Relaxed crystal structures

Sr2HgUO6 (R-3m), relaxed in r2SCAN:
{"group": "R-3m", "cell": {"a": 3.907, "c": 37.385}, "sites": [["U", "3a", 0, 0, 0], ["Hg", "3b", 0, 0, 0.5], ["Sr", "6c", 0, 0, 0.2505], ["O", "6c", 0, 0, 0.0526], ["O", "6c", 0, 0, 0.3198], ["O", "6c", 0, 0, 0.4474]]}

SrU2O7 (R-3m), relaxed in r2SCAN:
{"group": "R-3m", "cell": {"a": 3.854, "c": 31.17}, "sites": [["Sr", "3b", 0, 0, 0.5], ["U", "6c", 0, 0, 0.0659], ["O", "3a", 0, 0, 0], ["O", "6c", 0, 0, 0.1296], ["O", "6c", 0, 0, 0.4158], ["O", "6c", 0, 0, 0.281]]}

Tl2Sr2U3O12 (R-3m), relaxed in r2SCAN:
{"group": "R-3m", "cell": {"a": 3.917, "c": 66.275}, "sites": [["U", "3a", 0, 0, 0], ["U", "6c", 0, 0, 0.2399], ["Sr", "6c", 0, 0, 0.38], ["Tl", "6c", 0, 0, 0.1404], ["O", "6c", 0, 0, 0.0297], ["O", "6c", 0, 0, 0.3408], ["O", "6c", 0, 0, 0.2697], ["O", "6c", 0, 0, 0.4193], ["O", "6c", 0, 0, 0.101], ["O", "6c", 0, 0, 0.2101]]}

Na2Sr2U3O12 (R-3m), relaxed in r2SCAN:
{"group": "R-3m", "cell": {"a": 3.921, "c": 57.917}, "sites": [["U", "3a", 0, 0, 0], ["U", "6c", 0, 0, 0.2266], ["Sr", "6c", 0, 0, 0.3867], ["Na", "6c", 0, 0, 0.1508], ["O", "6c", 0, 0, 0.034], ["O", "6c", 0, 0, 0.3418], ["O", "6c", 0, 0, 0.2606], ["O", "6c", 0, 0, 0.4317], ["O", "6c", 0, 0, 0.1133], ["O", "6c", 0, 0, 0.1918]]}

Sr2Hg2U3O12 (P-3m1), relaxed in r2SCAN:
{"group": "P-3m1", "cell": {"a": 3.923, "c": 20.87}, "sites": [["U", "1a", 0, 0, 0], ["U", "2d", "1/3", "2/3", 0.7037], ["Sr", "2d", "1/3", "2/3", 0.1481], ["Hg", "2c", 0, 0, 0.4384], ["O", "2c", 0, 0, 0.0944], ["O", "2d", "1/3", "2/3", 0.0235], ["O", "2d", "1/3", "2/3", 0.7981], ["O", "2d", "1/3", "2/3", 0.2725], ["O", "2c", 0, 0, 0.3217], ["O", "2d", "1/3", "2/3", 0.6102]]}

Sr2Hg2U3O12 (C2/m), relaxed in r2SCAN:
{"group": "C2/m", "cell": {"a": 6.729, "b": 3.907, "c": 20.833, "beta": 92.05}, "sites": [["Sr", "4i", 0.3165, 0, 0.8507], ["Hg", "4i", 0.1102, 0, 0.4506], ["U", "2a", 0, 0, 0], ["U", "4i", 0.3668, 0, 0.2987], ["O", "4i", 0.0115, 0, 0.0949], ["O", "4i", 0.0364, 0, 0.3214], ["O", "4i", 0.3031, 0, 0.7254], ["O", "4i", 0.3303, 0, 0.976], ["O", "4i", 0.3556, 0, 0.2038], ["O", "4i", 0.3774, 0, 0.3952]]}

Sr2HgUO6 (C2/m), relaxed in r2SCAN:
{"group": "C2/m", "cell": {"a": 12.642, "b": 3.608, "c": 7.595, "beta": 101.65}, "sites": [["U", "2a", 0, 0, 0], ["Hg", "2d", 0, 0.5, 0.5], ["Sr", "4i", 0.7405, 0, 0.2685], ["O", "4i", 0.153, 0, 0.0112], ["O", "4i", 0.5317, 0, 0.1687], ["O", "4i", 0.6621, 0, 0.5598]]}
